Relaxed surfaces of BiScS3 (Pnma)

Miller indices refer to the conventional cell with roughly a = 7.2 Å, b = 9.6 Å, c = 6.4 Å. A slab's termination, or an adsorbate's site, needn't be the most stable one. Unless it was free, the lattice is the bulk crystal's, which may come from another functional.

A (100) slab (8 Bi, 24 S and 8 Sc atoms), relaxed in r2SCAN:
40
Lattice="6.5441 0 0 0 9.6405 0 0 0 28.2684" pbc="T T F"
S 1.124 5.237 7.527
S 1.124 9.224 7.527
S 4.158 7.23 8.138
Bi 0.082 2.41 8.411
Sc 3.14 5.012 8.933
Bi 0.129 7.23 8.942
Sc 3.14 9.448 8.933
S 2.577 2.41 8.962
S 5.385 0.648 10.065
S 5.385 4.172 10.065
S 2.143 5.415 11.123
S 2.143 9.045 11.123
Bi 3.444 2.41 11.942
S 5.646 7.23 11.999
Sc 6.489 4.831 12.308
Sc 6.489 9.629 12.308
S 0.849 2.41 12.607
Bi 3.19 7.23 12.877
S 4.4 0.587 13.684
S 4.4 4.233 13.684
S 1.128 5.407 14.584
S 1.128 9.053 14.584
Bi 6.462 2.41 15.392
S 4.121 7.23 15.661
Sc 3.217 0.011 15.96
Sc 3.217 4.809 15.96
S 2.374 2.41 16.27
Bi 0.172 7.23 16.326
S 5.415 0.595 17.145
S 5.415 4.225 17.145
S 2.113 5.468 18.203
S 2.113 8.992 18.203
Sc 6.412 0.192 19.336
Bi 3.401 2.41 19.326
Sc 6.412 4.628 19.336
S 5.849 7.23 19.306
Bi 3.354 7.23 19.857
S 0.886 2.41 20.131
S 4.397 0.417 20.741
S 4.397 4.404 20.741

A (201) slab (16 Bi, 48 S and 16 Sc atoms), relaxed in r2SCAN with the first 31 atoms held:
80
Lattice="9.6405 0 0 0 14.9105 0 0 0 27.3" pbc="T T F"
S 2.41 1.718 11.582
S 0.589 11.417 11.665
S 4.231 11.417 11.665
Bi 7.23 9.847 11.891
S 0.589 4.827 12.137
S 4.231 4.827 12.137
Sc 0 2.322 12.282
Sc 4.82 2.322 12.282
S 5.409 14.728 12.427
S 9.052 14.728 12.427
Bi 2.41 9.709 12.673
S 5.409 8.138 12.899
S 9.052 8.138 12.899
S 7.23 2.926 12.982
Bi 7.23 5.486 13.58
S 7.23 11.734 13.72
Sc 0 12.65 13.85
Sc 4.82 12.65 13.85
S 2.41 13.565 13.979
Bi 2.41 4.903 14.119
S 2.41 7.463 14.717
S 0.589 2.251 14.8
S 4.231 2.251 14.8
Bi 7.23 0.68 15.026
S 0.589 10.571 15.272
S 4.231 10.571 15.272
Sc 0 8.067 15.417
Sc 4.82 8.067 15.417
S 5.409 5.562 15.562
S 9.052 5.562 15.562
Bi 2.41 0.542 15.808
S 7.23 1.258 7.044
S 2.41 2.056 7.449
Sc 4.835 1.158 7.865
Sc 9.625 1.158 7.865
S 2.41 11.106 8.272
Bi 2.41 8.493 8.371
S 0.555 5.644 8.457
S 4.265 5.644 8.457
Bi 7.23 4.127 8.73
S 0.423 13.987 9.005
S 4.397 13.987 9.005
S 5.134 8.955 9.063
S 9.327 8.955 9.063
Sc 0.084 11.369 9.287
Sc 4.737 11.369 9.287
Bi 2.41 4.066 9.352
S 7.23 12.018 9.579
S 5.44 2.493 9.791
S 9.02 2.493 9.791
Bi 7.23 14.533 10.429
S 7.23 5.968 10.526
Sc 4.856 6.853 10.61
Sc 9.605 6.853 10.61
S 2.41 7.73 10.845
Bi 2.41 14.117 11.056
S 5.383 13.93 15.945
S 9.078 13.93 15.945
S 7.23 8.718 16.087
S 7.23 2.629 16.779
Bi 7.23 11.218 17.002
S 2.41 4.451 17.074
Sc 0.08 3.435 17.163
Sc 4.74 3.435 17.163
Bi 2.41 10.651 17.342
Bi 7.23 6.163 17.899
S 0.602 8.05 17.865
S 4.218 8.05 17.865
S 2.41 13.293 18.005
Sc 4.9 13.799 18.381
Sc 9.561 13.799 18.381
S 0.352 1.395 18.589
S 4.468 1.395 18.589
Bi 2.41 6.491 18.712
S 5.223 11.347 18.655
S 9.238 11.347 18.655
S 5.477 4.704 19.114
S 8.984 4.704 19.114
Bi 7.23 1.906 19.28
S 7.23 14.224 19.323

A (102) slab (16 Bi, 48 S and 16 Sc atoms), relaxed in r2SCAN with the first 36 atoms held:
80
Lattice="9.6405 0 0 0 15.7135 0 0 0 26.8822" pbc="T T F"
S 7.23 0.185 11.302
S 7.23 12.01 11.388
S 5.409 7.015 11.467
S 9.052 7.015 11.467
Bi 7.23 8.987 11.682
S 0.589 14.038 11.849
S 4.231 14.038 11.849
Sc 0 0.841 11.954
Sc 4.82 0.841 11.954
S 5.409 3.358 12.058
S 9.052 3.358 12.058
Bi 2.41 8.409 12.225
S 0.589 10.38 12.44
S 4.231 10.38 12.44
S 2.41 5.386 12.519
S 2.41 1.497 12.605
Sc 0 5.451 13.441
Sc 4.82 5.451 13.441
Bi 7.23 13.702 13.4
Bi 2.41 12.913 13.483
S 7.23 9.405 14.277
S 5.409 0.521 14.442
S 9.052 0.521 14.442
S 7.23 5.516 14.363
Bi 7.23 2.493 14.657
S 0.589 7.544 14.824
S 4.231 7.544 14.824
Sc 0 10.06 14.928
Sc 4.82 10.06 14.928
S 5.409 12.577 15.033
S 9.052 12.577 15.033
Bi 2.41 1.914 15.2
S 0.589 3.886 15.415
S 4.231 3.886 15.415
S 2.41 14.605 15.494
S 2.41 10.716 15.58
Bi 6.813 10.882 7.552
S 7.151 2.856 8.164
S 7.194 6.942 8.269
S 5.884 13.08 8.348
S 9.387 13.59 8.481
S 3.817 4.936 8.732
S 0.448 5.069 8.738
Bi 7.819 0.087 8.808
S 8.896 10 8.913
Sc 4.782 7.194 9.148
Sc 9.593 7.55 9.13
S 5.182 9.743 9.076
S 4.109 0.995 9.544
S 0.479 1.142 9.469
Sc 5.161 3.091 9.512
S 2.357 8.127 9.602
S 2.404 11.818 9.639
Bi 1.995 14.447 9.565
Bi 7.787 4.8 9.827
Sc 0.009 11.882 10.394
Sc 4.805 11.947 10.365
Bi 1.915 3.739 10.561
Bi 6.735 7.162 16.321
Sc 4.829 14.733 16.488
Sc 9.625 14.668 16.517
Bi 2.967 6.102 17.055
S 7.225 14.797 17.243
S 7.177 2.774 17.28
S 8.929 9.906 17.338
Bi 6.815 12.168 17.317
Sc 0.341 7.81 17.37
S 5.299 9.759 17.413
Sc 9.603 3.708 17.734
S 0.362 1.158 17.806
Sc 4.773 3.351 17.753
S 4.075 0.901 17.969
S 5.268 5.832 18.144
S 8.637 5.965 18.15
Bi 2.999 10.815 18.074
S 4.566 13.025 18.402
S 1.064 13.535 18.534
S 2.373 3.959 18.613
S 2.331 8.045 18.719
Bi 1.993 0.02 19.33

A (121) slab (16 Bi, 48 S and 16 Sc atoms), relaxed in r2SCAN with the first 30 atoms held:
80
Lattice="9.6875 0 0 -0.8462 13.6407 0 0 0 27.9489" pbc="T T F"
Bi 7.708 0.235 12.024
Bi 2.694 0.103 12.156
S 2.417 11.112 12.21
Sc 0.423 3.4 12.269
Sc 5.267 3.4 12.269
S 7.271 9.327 12.329
Sc 0 10.22 12.269
Sc 4.844 10.22 12.269
Bi 7.84 6.696 12.383
Bi 2.825 6.564 12.515
S 2.85 3.339 13.162
S 5.612 5.71 13.368
S 0.883 8.135 13.52
S -0.037 1.239 13.596
S 5.668 12.22 13.678
S 9.286 4.807 14.27
S 6.15 2.147 14.353
S 4.384 8.891 14.429
S -0.345 11.317 14.581
S 3.263 0.046 14.787
Bi 2.442 10.462 15.434
S 7.683 7.699 15.62
Bi 7.114 10.33 15.566
S 2.85 5.914 15.739
Sc 0.423 6.806 15.68
Sc 5.267 6.806 15.68
Sc 0 13.627 15.68
Sc 4.844 13.627 15.68
Bi 3.419 3.282 15.793
Bi 8.092 3.15 15.925
S 8.22 11.76 7.409
S 4.552 2.332 7.608
S -0.223 4.483 7.738
S 5.086 9.125 7.681
S 2.56 6.568 7.92
Bi 2.593 3.75 8.694
S 7.668 0.998 8.81
Bi 7.294 3.65 8.811
S 2.015 12.844 8.79
Sc 5.145 0.367 8.886
Sc 0.244 6.65 8.925
Sc 4.786 7.016 8.943
Sc -0.537 13.437 8.916
Bi 7.127 10.155 9.023
Bi 2.737 10.306 9.338
S 7.335 6.729 9.595
S 0.388 9.093 9.901
S 5.216 11.699 10.139
S 1.203 1.959 10.258
S 4.38 4.804 10.337
S 3.979 8.279 10.911
S 0.859 5.572 11.044
S 8.792 12.278 11.068
S 4.914 1.122 11.233
S 7.687 3.521 11.422
S 7.267 13.505 16.527
S 1.199 2.263 16.716
S 6.163 4.748 16.881
S 4.408 11.454 16.905
S 1.288 8.747 17.037
S 0.887 12.223 17.612
S 4.91 1.426 17.691
S 0.05 5.327 17.809
S 4.879 7.934 18.048
S 7.619 10.297 18.354
Bi 2.53 6.72 18.61
Bi 7.827 6.871 18.926
Sc 5.804 3.589 19.033
Sc 0.481 10.01 19.006
Sc 5.023 10.376 19.024
S 8.132 2.388 19.138
Sc 0.968 3.019 19.063
Bi 7.66 13.376 19.138
S 3.252 4.183 19.159
Bi 2.674 13.277 19.255
S 2.707 10.458 20.028
S 5.49 12.544 20.211
S 1.561 1.054 20.34
S 0.181 7.901 20.268
S 6.734 5.266 20.54
